Relaxed structures: In0.375Ga0.625As/In0.75Ga0.25P on In0.375Ga0.625As(001)

Each layer is strained to the substrate's lattice, and an alloy is one quasirandom cell.

A superlattice of the two layers (As24Ga20In28P24), relaxed in r2SCAN:
96
Lattice="8.2222 0 0 0 8.2222 0 0 0 34.6366" pbc="T T T"
Ga 4.107 4.149 0.734
Ga 0.006 4.159 0.723
In 0.006 8.187 0.733
Ga 4.107 8.173 0.743
As 2.056 4.202 2.102
As 6.168 4.204 2.091
As 2.162 8.122 2.211
As 6.062 8.12 2.201
In 2.096 2.087 3.628
In 6.129 2.087 3.621
Ga 2.092 6.124 3.621
Ga 6.133 6.124 3.615
As 0 6.159 4.948
As -0.001 2.047 5.129
As 4.114 6.058 5.068
As 4.115 2.162 5.249
In 0.001 4.151 6.624
Ga 4.113 4.153 6.634
In 0.001 8.168 6.627
In 4.113 8.179 6.628
As 2.159 4.132 8.111
As 6.066 4.132 8.113
As 2.058 8.216 8.221
As 6.167 8.216 8.223
Ga 2.091 2.095 9.532
Ga 6.134 2.094 9.532
Ga 2.091 6.142 9.526
Ga 6.134 6.142 9.527
As 0.001 6.075 10.82
As 0.002 2.163 10.868
As 4.112 6.169 10.928
As 4.113 2.055 10.977
Ga 4.113 4.144 12.321
Ga 0 4.152 12.304
In 0.001 8.201 12.331
Ga 4.113 8.188 12.34
As 2.054 4.199 13.681
As 6.171 4.198 13.683
As 2.161 8.13 13.804
As 6.064 8.131 13.807
In 2.092 2.095 15.223
In 6.133 2.094 15.229
Ga 2.09 6.121 15.21
Ga 6.135 6.121 15.213
As 0.003 6.159 16.543
As 4.111 6.048 16.645
As 0.005 2.052 16.742
As 4.109 2.175 16.843
In 0.003 4.163 18.237
Ga 4.109 4.163 18.24
In 0.004 8.162 18.232
In 4.108 8.173 18.189
P 6.054 4.147 19.606
P 2.17 4.155 19.623
P 2.08 8.182 19.696
P 6.145 8.191 19.679
In 2.12 2.072 21.1
In 6.104 2.073 21.094
In 2.124 6.15 21.204
In 6.107 6.15 21.166
P 8.22 2.066 22.482
P 8.206 6.159 22.568
P 4.115 2.056 22.691
P 4.14 6.167 22.775
Ga 4.127 0.03 24.016
In 8.196 0.032 23.995
Ga 4.129 4.082 24.01
In 8.197 4.082 23.993
P 2.16 0.004 25.336
P 2.153 4.105 25.311
P 6.052 0.103 25.425
P 6.064 4.009 25.4
In 2.106 2.069 26.801
Ga 6.101 2.072 26.793
In 2.117 6.151 26.799
In 6.109 6.153 26.796
P 8.113 2.053 28.089
P 0.001 6.171 28.193
P 4.209 2.143 28.252
P 4.115 6.073 28.356
In 8.197 0.032 29.637
Ga 4.134 4.08 29.648
In 8.201 4.08 29.624
In 4.132 0.027 29.687
P 2.162 4.066 30.984
P 6.061 4.088 31.033
P 2.041 0.033 31.117
P 6.18 0.018 31.167
In 2.089 6.121 32.492
In 6.136 6.123 32.541
In 2.09 2.093 32.594
In 6.134 2.096 32.613
P 0.014 6.054 33.951
P 0.006 2.172 34.056
P 4.098 6.161 34.052
P 4.106 2.052 34.159
